Relaxed structures from a DFT study of an O vacancy near the interface of amorphous HfO2 on amorphous InGaZn4O7

They can include metastable forms and reference structures, such as a clean host or a free molecule. Learned potentials proposed many of the starting structures, and made any amorphous part.

A reaction's end (Ga11HHf40In11O156Zn44, charge +1), relaxed in r2SCAN:
263
Lattice="11 0 0 0 11 0 0 0 26.5684" pbc="T T T"
O 4.386 8.621 0.146
O 10.946 7.115 0.551
O 2.953 6.479 0.664
In 1.477 2.502 0.86
O 6.782 8.974 0.911
O 9.723 9.495 0.871
Zn 7.352 7.114 1.119
Zn 0.166 10.778 1.063
O 6.188 5.553 1.313
Zn 5.918 1.797 1.422
O 1.29 4.47 1.48
Zn 2.861 8.367 1.457
O 1.866 9.964 1.514
O 5.177 10.983 1.532
In 7.999 10.518 1.58
O 10.875 1.563 2.039
Zn 4.439 6.023 1.96
Zn 3.336 0.056 2.169
Zn 10.18 7.93 2.179
O 7.818 1.442 2.32
O 2.642 1.858 2.486
Zn 5.554 9.147 2.505
O 5.436 3.241 2.588
O 8.933 4.13 2.679
Zn 6.958 4.376 2.684
Ga 9.319 2.363 2.779
O 8.441 7.254 2.792
O 4.256 7.808 2.873
Zn 1.496 5.181 3.216
O 3.475 5.424 3.606
O 7.069 9.951 3.582
Zn 1.005 1.841 3.732
In 3.76 3.216 3.729
O 0.137 6.511 3.661
O 10.272 9.177 3.917
O 4.012 10.589 4.024
In 9.083 5.709 4.132
Zn 5.817 0.245 4.372
O 1.745 3.529 4.443
Zn 8.225 8.665 4.437
O 9.982 1.889 4.523
O 7.13 4.891 4.612
Ga 3.646 7.062 4.586
O 2.208 8.362 4.572
Zn 10.151 10.947 4.712
Ga 0.421 7.963 4.773
O 5.053 2.066 5.034
O 1.284 0.302 5.12
Ga 2.753 10.038 5.171
Zn 6.396 3.368 5.442
O 8.321 7.2 5.694
O 5.073 7.389 5.711
Zn 1.075 4.693 5.9
O 10.087 4.973 5.892
Zn 9.593 3.077 6.107
Zn 6.577 6.164 6.071
O 8.94 10.431 6.132
O 2.398 6.107 6.24
O 6.04 10.848 6.38
O 0.127 7.953 6.589
Ga 1.204 1.35 6.672
O 7.798 2.437 6.731
Zn 5.41 8.993 6.724
Zn 4.695 1.295 6.761
Ga 7.711 0.521 6.944
O 0.491 3.001 6.939
O 5.425 4.539 6.851
O 3.303 9.49 6.889
O 2.88 1.135 7.427
Zn 3.764 5.311 7.369
In 9.531 6.573 7.37
Zn 10.234 9.596 7.376
Zn 2.04 7.7 7.512
O 0.155 0.317 7.785
O 7.71 5.516 8
O 6.422 8.354 8.341
In 6.642 3.654 8.38
O 5.273 2.039 8.474
Ga 2.672 10.457 8.472
Zn 0.736 3.925 8.683
O 9.426 8.411 8.744
O 7.722 0.297 8.759
O 2.707 4.167 8.828
O 10.704 5.548 8.842
O 3.583 6.937 8.753
O 1.499 9.065 8.875
Zn 3.365 2.36 9.2
Zn 4.71 8.384 9.398
Ga 0.285 0.965 9.525
In 6.856 6.473 9.617
O 4.23 10.25 9.573
Zn 5.731 0.61 9.677
In 7.733 9.378 9.773
O 2.088 0.771 9.873
O 10.82 2.681 9.899
O 5.47 4.889 10.029
In 3.485 5.563 10.312
In 10.936 8.892 10.298
Zn 8.284 1.319 10.435
O 7.391 3.075 10.376
O 10.124 10.89 10.404
Ga 10.392 5.685 10.644
O 6.024 7.932 10.859
O 4.181 2.009 11.008
O 8.509 6.058 10.962
O 0.536 7.075 11.123
O 6.909 10.971 11.108
Zn 5.603 3.324 11.357
O 8.935 8.865 11.487
In 3.341 10.88 11.499
Zn 8.371 4.213 11.601
H 1.495 4.516 11.661
Zn 10.672 2.82 11.834
O 2.455 4.404 11.807
O 1.582 9.748 11.945
O 3.69 6.772 12.135
Zn 2.038 7.891 12.206
Zn 9.44 10.641 12.238
O 9.081 1.649 12.299
Zn 2.794 2.463 12.383
Zn 8.287 7.41 12.552
Ga 5.146 7.891 12.582
O 4.712 9.687 12.586
O 0.965 1.891 12.915
Zn 6.37 10.76 12.95
O 5.124 4.018 13.136
Zn 0.115 5.624 13.171
O 3.664 0.891 13.445
O 6.553 7.014 13.423
O 8.182 4.103 13.514
Zn 3.47 5.117 13.604
Zn 1.05 10.857 13.673
O 6.512 1.623 13.783
O 1.348 7.069 13.807
Ga 8.25 2.274 13.893
Zn 6.477 5.079 13.95
O 9.546 6.662 13.908
O 10.188 9.98 13.87
O 2.912 3.221 14.299
O 7.151 9.573 14.282
Zn 10.748 8.174 14.399
O 10.838 4.261 14.626
Zn 4.05 10.219 14.604
Hf 4.771 2.231 14.677
O 4.496 8.168 14.714
Hf 1.097 2.7 14.944
O 2.153 9.669 14.873
O 9.309 1.519 15.194
Hf 9.218 5.249 15.443
O 3.081 5.723 15.427
Hf 8.724 10.315 15.373
O 1.014 0.846 15.524
Hf 2.557 7.678 15.461
Hf 6.483 7.84 15.544
O 7.231 5.875 15.612
O 4.725 0.671 15.997
O 5.047 3.737 16.031
O 8.464 8.326 16.109
O 8.146 3.721 16.208
O 0.632 7.885 16.191
O 7.493 0.458 16.509
O 10.264 9.978 16.585
O 1.786 3.313 16.761
Hf 1.313 10.291 16.861
O 5.354 6.58 17.015
O 5.85 9.11 17.004
Hf 3.337 4.623 17.132
O 9.786 6.026 17.176
O 2.888 8.797 17.194
Hf 8.683 2.035 17.253
Hf 6.552 4.704 17.394
Hf 10.097 8.043 17.505
Hf 5.814 0.081 17.661
O 1.926 0.733 18.047
O 10.2 3.51 18.057
Hf 4.449 7.927 18.208
O 10.146 1.02 18.272
O 7.214 2.889 18.344
O 2.938 6.247 18.282
Hf 0.871 2.323 18.507
O 4.848 4.273 18.496
O 7.636 5.788 18.732
O 0.308 9.429 18.651
O 8.715 8.688 18.91
O 7.503 0.345 18.964
O 4.725 9.885 18.972
O 5.062 1.494 19.197
O 2.289 3.82 19.173
Hf 9.508 5.094 19.208
O 0.279 6.896 19.324
Hf 9.351 10.614 19.579
O 5.622 7.432 19.837
Hf 4.155 3.233 20.095
Hf 1.815 5.688 20.08
Hf 7.184 1.997 20.335
Hf 7.638 7.722 20.318
O 8.622 3.641 20.396
Hf 1.053 8.779 20.378
O 0.613 2.005 20.508
O 2.373 10.328 20.548
O 2.752 7.58 20.59
Hf 4.332 10.978 20.557
O 10.928 4.684 20.722
O 8.969 1.133 20.845
O 8.957 6.416 20.924
O 5.866 3.425 21.105
O 10.861 10.353 21.061
O 3.31 1.678 21.187
O 3.533 4.991 21.178
O 8.331 9.529 21.279
O 6.146 0.519 21.42
Hf 10.004 2.745 21.579
Hf 4.668 7.396 21.677
Hf 1.564 0.719 21.846
O 4.679 9.459 21.902
O 10.932 7.999 22.064
O 6.685 8.005 22.174
O 1.383 5.957 22.303
Hf 10.194 5.911 22.473
O 5.717 5.891 22.632
O 7.82 2.536 22.662
Hf 6.557 10.059 22.74
O 10.822 1.167 22.945
Hf 9.863 9.874 22.856
O 1.71 3.269 22.964
Hf 6.519 4.08 22.973
O 1.633 9.731 23
Hf 2.934 4.694 23.142
O 10.277 3.958 23.199
O 8.252 5.501 23.429
O 3.542 7.284 23.36
Hf 1.513 7.721 23.47
O 4.603 3.491 23.631
O 8.262 10.897 23.561
O 2.349 1.005 23.786
O 8.814 8.278 23.788
Hf 7.089 7.085 24.105
O 5.71 0.593 24.228
Hf 0.526 2.477 24.499
O 10.935 6.725 24.471
O 6.026 8.893 24.516
Hf 7.741 1.521 24.659
O 10.774 9.672 24.73
Hf 4.048 1.896 24.86
Zn 9.124 4.157 24.901
O 2.439 5.685 24.863
O 7.171 3.591 24.968
Hf 1.834 10.44 25.004
O 9.53 2.103 25.103
O 5.58 6.116 25.253
O 2.136 8.422 25.288
Hf 3.895 7.171 25.477
O 2.385 2.918 25.596
Hf 9.838 8.1 25.647
O 10.968 4.115 25.738
O 3.652 0.036 25.775
O 8.179 6.999 25.911
O 0.805 0.881 26.055
Hf 5.547 10.19 26.076
O 7.272 0.405 26.323
Zn 5.902 4.408 26.27
O 5.107 2.607 26.379
Hf 1.085 5.636 26.417

A reaction's end (Ga11HHf40In11O156Zn44, charge +1), relaxed in r2SCAN:
263
Lattice="11 0 0 0 11 0 0 0 26.5684" pbc="T T T"
O 4.396 8.616 0.131
O 2.961 6.473 0.646
O 10.956 7.117 0.555
In 1.477 2.51 0.857
O 6.783 8.971 0.906
O 9.72 9.494 0.878
Zn 0.16 10.783 1.05
Zn 7.342 7.107 1.109
O 6.176 5.547 1.317
Zn 5.893 1.797 1.443
Zn 2.856 8.367 1.419
O 1.302 4.477 1.478
O 1.861 9.962 1.496
O 5.168 10.978 1.537
In 7.993 10.517 1.58
O 10.857 1.568 2.031
Zn 4.416 5.999 1.956
Zn 3.324 0.049 2.173
Zn 10.164 7.921 2.181
O 7.792 1.441 2.318
O 2.62 1.851 2.493
Zn 5.548 9.138 2.484
O 5.391 3.245 2.602
O 8.899 4.118 2.686
Zn 6.925 4.362 2.692
Ga 9.297 2.353 2.779
O 8.421 7.246 2.789
O 4.245 7.804 2.852
Zn 1.458 5.166 3.23
O 3.438 5.427 3.617
O 7.047 9.947 3.582
Zn 0.978 1.825 3.728
O 0.1 6.49 3.673
In 3.721 3.213 3.75
O 10.251 9.156 3.923
O 3.971 10.566 4.034
In 9.04 5.697 4.13
Zn 5.776 0.216 4.378
Zn 8.198 8.659 4.437
O 9.948 1.863 4.524
O 1.704 3.516 4.459
Ga 3.642 7.076 4.55
O 7.086 4.868 4.627
O 2.183 8.333 4.589
Zn 10.121 10.923 4.724
Ga 0.392 7.938 4.786
O 5.012 2.044 5.04
O 1.248 0.282 5.115
Ga 2.716 10.017 5.188
Zn 6.35 3.347 5.452
O 8.255 7.184 5.685
O 5.027 7.373 5.717
Zn 1.023 4.668 5.934
O 10.027 4.944 5.889
Zn 9.54 3.049 6.105
Zn 6.512 6.135 6.079
O 8.899 10.387 6.132
O 2.32 6.061 6.335
O 5.989 10.823 6.388
O 0.067 7.929 6.593
Ga 1.159 1.331 6.664
O 7.746 2.401 6.739
Zn 4.648 1.277 6.765
Zn 5.344 8.97 6.753
Ga 7.67 0.482 6.937
O 5.346 4.507 6.872
O 3.256 9.471 6.911
O 0.43 2.972 6.96
In 9.454 6.556 7.338
O 2.832 1.115 7.421
Zn 10.181 9.551 7.402
Zn 3.701 5.293 7.47
Zn 1.973 7.64 7.564
O 0.099 0.283 7.76
O 7.635 5.499 8.006
In 6.571 3.624 8.386
O 6.332 8.322 8.354
O 5.217 1.993 8.504
Ga 2.63 10.433 8.49
Zn 0.665 3.89 8.719
O 7.682 0.231 8.751
O 10.656 5.54 8.786
O 9.403 8.357 8.792
O 2.612 4.134 8.899
O 3.499 6.888 8.869
O 1.446 9.04 8.892
Zn 3.307 2.334 9.194
Ga 0.227 0.938 9.484
Zn 4.625 8.353 9.469
Zn 5.743 0.499 9.593
In 6.705 6.439 9.602
O 4.18 10.241 9.603
In 7.697 9.309 9.811
O 2.028 0.756 9.853
O 10.724 2.639 9.901
O 5.34 4.867 10.036
Zn 8.24 1.289 10.436
O 7.34 3.053 10.368
In 10.943 8.916 10.371
O 10.085 10.892 10.423
In 3.284 5.494 10.452
Ga 10.23 5.881 10.502
O 8.409 6.05 10.927
O 6.058 7.973 10.869
O 4.02 2.121 11.048
O 6.883 10.952 11.103
O 0.467 7.03 11.202
Zn 5.539 3.328 11.349
O 8.948 8.844 11.51
In 3.319 10.991 11.536
Zn 8.301 4.198 11.583
H 10.347 4.499 11.594
Zn 10.694 2.564 11.825
O 1.566 9.776 11.916
O 2.16 4.63 12.066
O 3.724 6.852 12.113
Zn 2.125 7.979 12.195
O 9.034 1.603 12.315
Zn 9.39 10.611 12.277
Zn 2.692 2.694 12.376
Zn 8.312 7.385 12.578
Ga 5.173 7.941 12.596
O 4.698 9.726 12.573
O 0.997 1.814 12.959
Zn 6.362 10.782 12.961
O 5.122 4.027 13.142
Zn 0.596 5.567 13.09
O 6.569 7.024 13.422
O 3.697 0.925 13.46
O 8.192 4.1 13.486
Zn 3.464 5.13 13.599
Zn 1.056 10.852 13.714
O 6.522 1.635 13.782
O 9.652 6.616 13.801
O 1.446 7.193 13.806
Ga 8.252 2.279 13.922
O 10.219 9.966 13.888
Zn 6.47 5.08 13.959
O 2.923 3.211 14.349
O 7.189 9.594 14.273
Zn 10.765 8.128 14.371
O 10.918 4.259 14.483
Zn 4.084 10.267 14.61
Hf 4.779 2.243 14.672
O 4.544 8.211 14.709
O 2.2 9.722 14.897
Hf 1.116 2.695 14.978
O 9.359 1.522 15.181
Hf 9.28 5.237 15.308
O 3.102 5.751 15.425
Hf 8.768 10.305 15.393
Hf 2.621 7.721 15.464
Hf 6.531 7.844 15.535
O 1.002 0.853 15.587
O 7.284 5.878 15.576
O 4.762 0.701 16.016
O 5.085 3.776 16.016
O 8.197 3.71 16.15
O 8.509 8.311 16.078
O 0.678 7.937 16.179
O 7.54 0.472 16.509
O 10.267 9.978 16.656
O 1.813 3.334 16.779
Hf 1.33 10.281 16.881
O 5.402 6.596 16.991
O 5.907 9.121 17.007
Hf 3.378 4.648 17.125
O 9.832 5.997 17.05
Hf 8.738 2.055 17.234
O 2.943 8.817 17.201
Hf 6.613 4.713 17.354
Hf 10.145 7.988 17.498
Hf 5.858 0.093 17.657
O 10.243 3.509 18.037
O 1.961 0.717 18.081
Hf 4.507 7.946 18.196
O 10.185 1.025 18.288
O 7.261 2.902 18.313
O 2.981 6.264 18.291
Hf 0.912 2.316 18.51
O 4.899 4.297 18.48
O 7.711 5.813 18.684
O 0.393 9.348 18.669
O 8.765 8.681 18.903
O 7.531 0.346 18.969
O 4.767 9.901 18.978
O 5.112 1.517 19.197
O 2.324 3.834 19.177
Hf 9.581 5.115 19.162
O 0.209 6.748 19.209
Hf 9.369 10.615 19.571
O 5.651 7.425 19.834
Hf 4.199 3.263 20.079
Hf 1.822 5.69 20.067
Hf 7.221 2.018 20.317
Hf 7.676 7.719 20.303
O 8.658 3.649 20.377
Hf 1.119 8.853 20.428
O 0.638 2.027 20.512
Hf 4.381 0.009 20.558
O 2.745 7.58 20.605
O 2.416 10.371 20.581
O 10.948 4.678 20.74
O 8.99 1.138 20.844
O 8.969 6.407 20.927
O 5.903 3.444 21.1
O 10.885 10.389 21.059
O 3.354 1.712 21.179
O 3.553 4.999 21.181
O 8.362 9.531 21.275
O 6.184 0.537 21.424
Hf 10.015 2.76 21.574
Hf 4.696 7.396 21.674
Hf 1.597 0.78 21.857
O 4.714 9.465 21.885
O 10.958 7.993 22.045
O 6.714 8.005 22.165
O 1.4 5.944 22.305
Hf 10.208 5.907 22.465
O 5.741 5.899 22.636
O 7.85 2.551 22.665
Hf 6.591 10.057 22.726
O 1.719 3.227 22.939
Hf 9.898 9.888 22.856
O 10.844 1.167 22.958
Hf 6.537 4.083 22.975
O 1.622 9.724 22.992
Hf 2.932 4.667 23.129
O 10.296 3.958 23.21
O 8.27 5.5 23.437
O 3.566 7.305 23.356
Hf 1.533 7.708 23.465
O 4.615 3.492 23.63
O 8.288 10.903 23.555
O 2.391 0.991 23.787
O 8.839 8.283 23.784
Hf 7.112 7.091 24.098
O 5.725 0.601 24.228
Hf 0.525 2.482 24.505
O 10.953 6.729 24.474
O 6.051 8.901 24.506
Hf 7.754 1.519 24.657
O 10.783 9.688 24.745
O 2.449 5.686 24.842
Hf 4.065 1.896 24.863
Zn 9.13 4.161 24.902
O 7.179 3.587 24.972
Hf 1.845 10.437 25
O 9.539 2.106 25.117
O 5.603 6.119 25.251
O 2.147 8.42 25.284
Hf 3.914 7.164 25.461
O 2.39 2.925 25.586
Hf 9.852 8.105 25.646
O 10.974 4.12 25.745
O 3.664 0.036 25.78
O 8.191 7.006 25.912
O 0.82 0.887 26.053
Hf 5.558 10.19 26.066
O 7.282 0.395 26.317
Zn 5.91 4.407 26.267
O 5.11 2.61 26.392
Hf 1.096 5.644 26.407

A reaction's end (Ga11HHf40In11O156Zn44, charge +1), relaxed in r2SCAN:
263
Lattice="11 0 0 0 11 0 0 0 26.5684" pbc="T T T"
O 4.411 8.626 0.118
O 2.969 6.486 0.641
O 10.965 7.123 0.562
In 1.488 2.514 0.851
O 6.808 8.984 0.885
O 9.734 9.502 0.88
Zn 0.174 10.79 1.046
Zn 7.354 7.115 1.105
O 6.19 5.553 1.311
Zn 5.897 1.807 1.431
Zn 2.858 8.382 1.378
O 1.319 4.485 1.465
O 1.867 9.969 1.519
O 5.173 10.987 1.531
In 8.009 10.535 1.567
Zn 4.424 5.997 1.929
O 10.865 1.578 2.025
Zn 3.335 0.052 2.186
Zn 10.173 7.934 2.187
O 7.798 1.456 2.308
O 2.63 1.854 2.493
Zn 5.578 9.164 2.454
O 5.388 3.261 2.585
O 8.904 4.129 2.694
Zn 6.929 4.369 2.692
Ga 9.306 2.364 2.769
O 8.427 7.26 2.791
O 4.281 7.827 2.806
Zn 1.478 5.193 3.205
O 3.45 5.461 3.62
O 7.063 9.959 3.577
Zn 0.987 1.825 3.722
In 3.728 3.226 3.743
O 0.107 6.484 3.691
O 10.268 9.153 3.937
O 3.978 10.559 4.048
In 9.033 5.713 4.138
Zn 5.784 0.211 4.386
O 1.709 3.53 4.428
Zn 8.202 8.666 4.445
O 9.955 1.864 4.514
Ga 3.711 7.137 4.477
O 7.078 4.88 4.626
O 2.203 8.317 4.603
Zn 10.12 10.924 4.719
Ga 0.406 7.929 4.802
O 5.018 2.052 5.032
O 1.254 0.282 5.115
Ga 2.718 10.014 5.199
Zn 6.353 3.357 5.46
O 8.265 7.193 5.698
O 5.027 7.377 5.723
Zn 0.985 4.675 5.863
O 10.002 4.942 5.895
Zn 9.527 3.046 6.08
Zn 6.527 6.144 6.1
O 8.884 10.408 6.126
O 5.984 10.829 6.398
O 2.223 6.011 6.461
O 0.058 7.932 6.606
Ga 1.161 1.324 6.668
Zn 4.638 1.285 6.752
O 7.75 2.41 6.752
Zn 5.344 8.972 6.774
O 0.43 2.968 6.936
O 5.346 4.515 6.865
O 3.253 9.462 6.921
Ga 7.66 0.493 6.957
O 2.83 1.101 7.431
In 9.452 6.547 7.378
Zn 10.154 9.555 7.382
Zn 3.723 5.328 7.457
Zn 1.945 7.633 7.603
O 0.085 0.284 7.752
O 7.619 5.512 8.005
In 6.547 3.649 8.404
O 6.331 8.331 8.369
O 5.22 1.998 8.488
Zn 0.837 4.061 8.535
Ga 2.638 10.415 8.495
O 7.673 0.251 8.775
O 10.591 5.463 8.843
O 9.364 8.368 8.762
O 2.698 4.129 8.916
O 3.499 6.898 8.877
O 1.418 9.054 8.914
Zn 3.337 2.323 9.215
H 9.931 2.864 9.429
Ga 0.266 0.823 9.504
Zn 4.639 8.339 9.487
Zn 5.715 0.501 9.583
O 4.169 10.23 9.615
In 6.763 6.442 9.655
O 10.807 2.637 9.773
In 7.679 9.323 9.828
O 2.043 0.783 9.868
O 5.369 4.876 10.05
In 10.857 8.795 10.341
O 7.377 3.08 10.365
O 10.072 10.849 10.394
Zn 8.145 1.272 10.533
In 3.323 5.517 10.47
Ga 10.311 5.591 10.664
O 6.057 7.983 10.888
O 8.442 6.077 10.956
O 4.065 2.101 11.059
O 6.821 10.941 11.11
O 0.481 6.963 11.181
Zn 5.568 3.34 11.37
O 8.94 8.872 11.523
Zn 8.402 4.213 11.614
In 3.331 10.979 11.554
Zn 10.636 2.997 11.923
O 1.565 9.802 11.94
O 2.207 4.63 12.057
O 3.717 6.885 12.116
Zn 2.085 7.98 12.187
O 9.083 1.643 12.281
Zn 9.511 10.655 12.266
Zn 2.686 2.684 12.356
Zn 8.325 7.377 12.571
Ga 5.17 7.946 12.623
O 4.7 9.735 12.611
O 0.925 1.939 12.882
Zn 6.372 10.764 12.981
Zn 0.581 5.557 13.075
O 5.13 4.03 13.152
O 6.572 7.028 13.433
O 3.629 0.93 13.472
O 8.176 4.1 13.524
Zn 3.466 5.129 13.604
Zn 1.082 10.869 13.694
O 6.513 1.63 13.752
O 9.633 6.634 13.84
O 1.437 7.177 13.808
Ga 8.25 2.271 13.889
O 10.23 9.973 13.891
Zn 6.477 5.09 13.967
O 2.926 3.22 14.346
O 7.182 9.584 14.289
Zn 10.771 8.134 14.372
O 10.915 4.281 14.518
Zn 4.08 10.264 14.623
Hf 4.771 2.245 14.66
O 4.542 8.196 14.721
Hf 1.115 2.7 14.945
O 2.204 9.707 14.9
O 9.338 1.526 15.169
Hf 9.282 5.256 15.343
O 3.105 5.744 15.428
Hf 8.763 10.316 15.38
O 1.01 0.847 15.525
Hf 2.615 7.711 15.467
Hf 6.529 7.843 15.544
O 7.284 5.884 15.598
O 4.766 0.694 15.999
O 5.082 3.758 16.02
O 8.506 8.324 16.095
O 8.204 3.734 16.188
O 0.674 7.936 16.184
O 7.534 0.474 16.509
O 10.271 9.993 16.628
O 1.795 3.33 16.766
Hf 1.33 10.287 16.857
O 5.398 6.591 17.003
O 5.897 9.119 17.01
Hf 3.371 4.628 17.118
O 9.839 6.016 17.1
Hf 8.726 2.059 17.232
O 2.929 8.81 17.209
Hf 6.604 4.715 17.366
Hf 10.134 8.021 17.491
Hf 5.854 0.09 17.655
O 1.954 0.731 18.042
O 10.241 3.517 18.05
Hf 4.496 7.941 18.199
O 10.176 1.034 18.276
O 7.25 2.891 18.323
O 2.975 6.249 18.281
Hf 0.906 2.324 18.501
O 4.89 4.285 18.482
O 7.696 5.808 18.705
O 0.359 9.4 18.654
O 8.759 8.685 18.906
O 7.528 0.336 18.97
O 4.763 9.895 18.974
O 5.101 1.506 19.194
O 2.326 3.823 19.171
Hf 9.568 5.113 19.174
O 0.267 6.839 19.277
Hf 9.379 10.618 19.563
O 5.654 7.426 19.832
Hf 4.195 3.247 20.076
Hf 1.844 5.691 20.061
Hf 7.219 2.006 20.317
Hf 7.674 7.717 20.301
O 8.658 3.649 20.378
Hf 1.093 8.803 20.387
O 0.641 2.014 20.505
O 2.768 7.581 20.587
O 2.407 10.339 20.558
Hf 4.369 10.992 20.554
O 10.957 4.683 20.726
O 8.996 1.136 20.838
O 8.982 6.412 20.921
O 5.902 3.435 21.096
O 10.888 10.364 21.054
O 3.343 1.693 21.175
O 3.562 4.999 21.173
O 8.36 9.531 21.277
O 6.179 0.531 21.419
Hf 10.024 2.754 21.566
Hf 4.698 7.397 21.667
Hf 1.593 0.743 21.84
O 4.717 9.46 21.887
O 10.957 7.996 22.057
O 6.718 8 22.162
O 1.409 5.957 22.301
Hf 10.222 5.906 22.456
O 5.739 5.897 22.636
O 7.854 2.546 22.658
Hf 6.599 10.054 22.716
O 10.847 1.165 22.946
O 1.73 3.256 22.947
Hf 9.897 9.884 22.85
Hf 6.543 4.083 22.964
O 1.638 9.731 22.996
Hf 2.951 4.684 23.125
O 10.304 3.957 23.199
O 8.278 5.502 23.425
O 3.568 7.31 23.352
Hf 1.535 7.718 23.466
O 4.625 3.493 23.623
O 8.29 10.901 23.554
O 2.381 1.004 23.778
O 8.842 8.284 23.787
Hf 7.121 7.088 24.095
O 5.73 0.603 24.225
Hf 0.54 2.483 24.491
O 10.963 6.728 24.481
O 6.056 8.9 24.499
Hf 7.763 1.525 24.646
O 10.789 9.684 24.739
O 2.463 5.693 24.843
Hf 4.068 1.9 24.852
Zn 9.141 4.162 24.892
O 7.188 3.592 24.962
Hf 1.85 10.444 24.993
O 9.549 2.109 25.105
O 5.61 6.122 25.251
O 2.152 8.426 25.288
Hf 3.926 7.174 25.45
O 2.399 2.926 25.585
Hf 9.859 8.106 25.647
O 10.984 4.122 25.738
O 3.669 0.04 25.768
O 8.202 7 25.91
Hf 5.568 10.201 26.048
O 0.827 0.889 26.051
O 7.287 0.411 26.312
Zn 5.921 4.409 26.259
O 5.116 2.615 26.38
Hf 1.1 5.651 26.394
